Relaxed structures: P21/c LaTaO4(001) on F-43m CdSe(110)

2 cells of LaTaO4(001) on 3 of CdSe(110), with [100] along [1-1-2]; the film is strained by −1.8% and −4.8% in the plane and +3.9% along its normal. The learned potential PET-MAD placed the film on the substrate, for up to three pairs of terminations. DFT then relaxed up to 6 Å on each side of the interface, with the rest of the substrate held and the rest of the film rigid, and the same atoms of each slab alone.

The interface (33 Cd, 20 La, 80 O, 33 Se and 20 Ta atoms), relaxed in r2SCAN+rVV10:
186
Lattice="4.3211 6.1109 0 -8.6421 6.1109 0 0 0 56" pbc="T T F"
Se -2.155 1.693 6.836
Se -6.476 7.804 6.836
Se -2.155 7.804 6.836
Cd 0.005 0.479 7.568
Cd -4.316 6.59 7.568
Cd 0.005 6.59 7.568
Cd -2.156 3.071 9.061
Cd 2.165 3.071 9.061
Cd -2.156 9.182 9.061
Se -4.318 4.598 9.231
Se 0.003 4.598 9.231
Se -4.318 10.708 9.231
Se -2.156 1.574 11.298
Se -6.477 7.685 11.298
Se -2.156 7.685 11.298
Cd 0.005 0.041 11.387
Cd -4.316 6.152 11.387
Cd 0.005 6.152 11.387
Cd -2.16 3.055 13.493
Cd 2.16 3.055 13.493
Se -4.321 4.583 13.493
Se 0 4.583 13.493
Cd -2.16 9.166 13.493
Se -4.321 10.694 13.493
Cd 0 0 15.653
Se -2.161 1.528 15.653
Cd -4.321 6.111 15.653
Cd 0 6.111 15.653
Se -6.482 7.639 15.653
Se -2.161 7.639 15.653
Cd -2.16 3.055 17.814
Cd 2.16 3.055 17.814
Se -4.321 4.583 17.814
Se 0 4.583 17.814
Cd -2.16 9.166 17.814
Se -4.321 10.694 17.814
Cd 0 0 19.974
Se -2.16 1.528 19.974
Cd -4.321 6.111 19.974
Cd 0 6.111 19.974
Se -6.482 7.639 19.974
Se -2.161 7.639 19.974
Cd -2.16 3.055 22.135
Cd 2.16 3.055 22.135
Se -4.321 4.583 22.135
Se 0 4.583 22.135
Cd -2.16 9.166 22.135
Se -4.321 10.694 22.135
Cd -4.298 6.176 24.226
Se 2.135 7.619 24.248
Cd 4.284 6.096 24.303
Se -6.522 7.622 24.268
Se -2.094 7.669 24.328
Cd 0.009 6.03 24.375
Se -4.375 10.445 26.292
Cd -2.08 3.02 26.415
Cd 1.896 3.039 26.437
Cd -1.967 9.379 26.355
Se -4.145 4.742 26.476
Se -0.099 4.716 26.671
Cd -4.163 7.07 27.724
Se 2.195 7.335 28.278
Cd -4.239 11.953 28.376
Se -6.547 7.577 28.51
Se -2.099 8.18 28.773
Cd -0.173 6.419 28.956
O -3.876 3.13 30.58
O -8.456 6.045 30.57
La -4.929 5.222 30.741
O -0.207 5.157 30.748
La -0.595 2.273 30.751
O -4.741 7.973 31.073
O -2.871 6.202 31.153
O 1.403 3.261 31.338
O -2.689 10.017 31.517
Ta -2.987 8.104 31.564
O 1.758 6.995 31.655
Ta 1.37 5.114 31.816
O -1.097 7.703 32.346
Ta 0.618 8.598 32.34
Ta -3.721 11.602 32.385
O 3.164 4.649 32.529
O -1.76 3.103 32.589
O -6.133 6.023 32.578
O 0.241 1.216 32.812
O -4.104 4.319 32.836
La -1.828 5.357 33.099
La -6.065 8.301 33.083
O 0.619 5.163 33.528
O -3.529 8.094 33.465
O 0.689 8.194 34.402
O -3.62 11.184 34.384
La -1.229 1.723 34.656
La -5.533 4.739 34.682
O 1.294 2.846 35.033
O -3.027 5.889 35.068
O -1.043 4.016 35.211
O -5.365 7.071 35.188
Ta -3.511 7.68 35.406
Ta 0.804 4.606 35.474
O 2.539 5.443 35.571
O -1.785 8.504 35.609
O -0.131 6.185 36.215
O -4.452 9.24 36.215
Ta 0.006 8.105 36.464
Ta -4.315 11.161 36.464
O -0.036 0.914 36.606
O -4.357 3.969 36.606
O -2.46 2.196 36.754
O -6.781 5.251 36.754
La -2.233 4.815 37.093
La -6.554 7.871 37.093
O 1.001 4.028 37.448
O -3.32 7.083 37.448
O -0.435 7.987 38.318
O -4.756 11.042 38.318
La -1.527 1.086 38.669
La -5.848 4.142 38.669
O -1.302 3.705 39.006
O -5.623 6.76 39.006
O 0.6 1.935 39.153
O -3.721 4.99 39.153
Ta 0.554 3.909 39.3
Ta -3.767 6.964 39.3
O 0.695 5.83 39.548
O -3.626 8.885 39.548
O 2.308 3.513 40.186
O -2.013 6.568 40.186
Ta -0.262 7.352 40.435
Ta -4.583 10.407 40.435
O 1.62 7.964 40.581
O -2.701 11.019 40.581
O 3.655 6.124 40.732
O -0.666 9.18 40.732
La -2.601 4.135 41.068
La -6.922 7.19 41.068
O -0.101 3.882 41.419
O -4.422 6.937 41.419
O -0.217 6.889 42.286
O -4.538 9.945 42.286
La 2.284 6.638 42.638
La -2.037 9.693 42.638
O 0.364 1.601 42.978
O -3.957 4.657 42.978
O -1.933 2.806 43.129
O -6.254 5.861 43.129
Ta -0.053 3.424 43.271
Ta -4.374 6.48 43.271
O 1.7 4.208 43.522
O -2.621 7.263 43.522
O -1.029 4.985 44.123
O -5.35 8.041 44.123
Ta -0.825 6.891 44.269
Ta -5.146 9.946 44.269
O 3.446 5.78 44.535
O -0.875 8.836 44.535
O 1.004 7.015 44.684
O -3.317 10.071 44.684
La -3.072 3.69 45.055
La -7.394 6.745 45.055
O 0.093 2.761 45.328
O -4.229 5.816 45.328
O -1.362 6.807 46.203
O -5.683 9.863 46.203
La 2.009 6.061 46.654
La -2.312 9.117 46.654
O -2.184 2.452 46.923
O -6.505 5.507 46.923
O -0.146 0.745 47.134
O -4.467 3.8 47.134
O -0.085 4.627 47.29
O -4.406 7.682 47.29
Ta -0.322 2.716 47.432
Ta -4.643 5.772 47.432
Ta -1.107 6.273 48.002
Ta -5.428 9.328 48.002
O 1.588 2.26 48.339
O -2.733 5.316 48.339
O 0.684 6.708 48.564
O -3.637 9.764 48.564
O 2.813 4.897 48.666
O -1.508 7.952 48.666
La -3.373 2.876 48.949
La -7.694 5.932 48.949
O -1.025 2.667 49.171
O -5.346 5.723 49.171

The strained slab of P21/c LaTaO4(001) alone (20 La, 80 O and 20 Ta atoms), relaxed in r2SCAN+rVV10:
120
Lattice="4.3211 6.1109 0 -8.6421 6.1109 0 0 0 32" pbc="T T F"
O -3.925 3.171 6.688
O -8.246 6.226 6.688
La -0.562 2.259 6.917
La -4.883 5.315 6.917
O -0.417 4.898 7.202
O -4.738 7.953 7.202
O 1.492 3.25 7.288
O -2.829 6.305 7.288
O 1.651 6.944 7.53
O -2.67 9.999 7.53
Ta 1.302 5.09 7.865
Ta -3.019 8.146 7.865
Ta 0.589 8.591 8.429
Ta -3.732 11.646 8.429
O 3.186 4.676 8.571
O -1.135 7.732 8.571
O -1.814 2.964 8.732
O -6.135 6.019 8.732
O 0.23 1.259 8.952
O -4.091 4.315 8.952
La -1.785 5.276 9.208
La -6.106 8.332 9.208
O 0.712 5.15 9.659
O -3.609 8.206 9.659
O 0.685 8.176 10.53
O -3.636 11.232 10.53
La -1.248 1.686 10.811
La -5.569 4.741 10.811
O 1.308 2.845 11.176
O -3.013 5.901 11.176
O -1.04 4.012 11.324
O -5.361 7.067 11.324
Ta 0.808 4.607 11.6
Ta -3.513 7.663 11.6
O 2.531 5.45 11.744
O -1.79 8.506 11.744
O -0.13 6.185 12.348
O -4.451 9.24 12.348
Ta 0.008 8.105 12.597
Ta -4.313 11.161 12.597
O -0.035 0.914 12.739
O -4.356 3.97 12.739
O -2.458 2.196 12.887
O -6.779 5.252 12.887
La -2.232 4.816 13.227
La -6.553 7.871 13.227
O 1.003 4.028 13.582
O -3.319 7.084 13.582
O -0.434 7.987 14.451
O -4.755 11.043 14.451
La -1.526 1.087 14.802
La -5.847 4.142 14.802
O -1.3 3.705 15.139
O -5.621 6.761 15.139
O 0.601 1.935 15.287
O -3.72 4.991 15.287
Ta 0.555 3.909 15.434
Ta -3.766 6.965 15.434
O 0.696 5.83 15.681
O -3.625 8.886 15.681
O 2.309 3.513 16.319
O -2.012 6.568 16.319
Ta -0.26 7.352 16.568
Ta -4.582 10.408 16.568
O 1.621 7.964 16.714
O -2.7 11.019 16.714
O 3.657 6.124 16.865
O -0.664 9.18 16.865
La -2.599 4.135 17.201
La -6.92 7.191 17.201
O -0.1 3.882 17.552
O -4.421 6.937 17.552
O -0.216 6.89 18.419
O -4.537 9.945 18.419
La 2.285 6.638 18.771
La -2.036 9.694 18.771
O 0.365 1.602 19.111
O -3.956 4.657 19.111
O -1.931 2.806 19.262
O -6.252 5.861 19.262
Ta -0.051 3.424 19.405
Ta -4.372 6.48 19.405
O 1.701 4.208 19.655
O -2.62 7.264 19.655
O -1.027 4.986 20.256
O -5.348 8.041 20.256
Ta -0.824 6.891 20.402
Ta -5.145 9.946 20.402
O 3.447 5.78 20.668
O -0.874 8.836 20.668
O 1.006 7.015 20.817
O -3.316 10.071 20.817
La -3.071 3.69 21.189
La -7.392 6.746 21.189
O 0.094 2.761 21.462
O -4.227 5.817 21.462
O -1.361 6.807 22.336
O -5.682 9.863 22.336
La 2.011 6.061 22.787
La -2.311 9.117 22.787
O -2.183 2.452 23.056
O -6.504 5.507 23.056
O -0.145 0.745 23.267
O -4.466 3.801 23.267
O -0.084 4.627 23.424
O -4.404 7.682 23.424
Ta -0.321 2.716 23.565
Ta -4.642 5.772 23.565
Ta -1.106 6.273 24.135
Ta -5.427 9.328 24.135
O 1.59 2.261 24.472
O -2.731 5.316 24.472
O 0.685 6.708 24.697
O -3.636 9.764 24.697
O 2.814 4.897 24.799
O -1.506 7.952 24.799
La -3.372 2.877 25.083
La -7.693 5.932 25.083
O -1.024 2.667 25.304
O -5.345 5.723 25.304
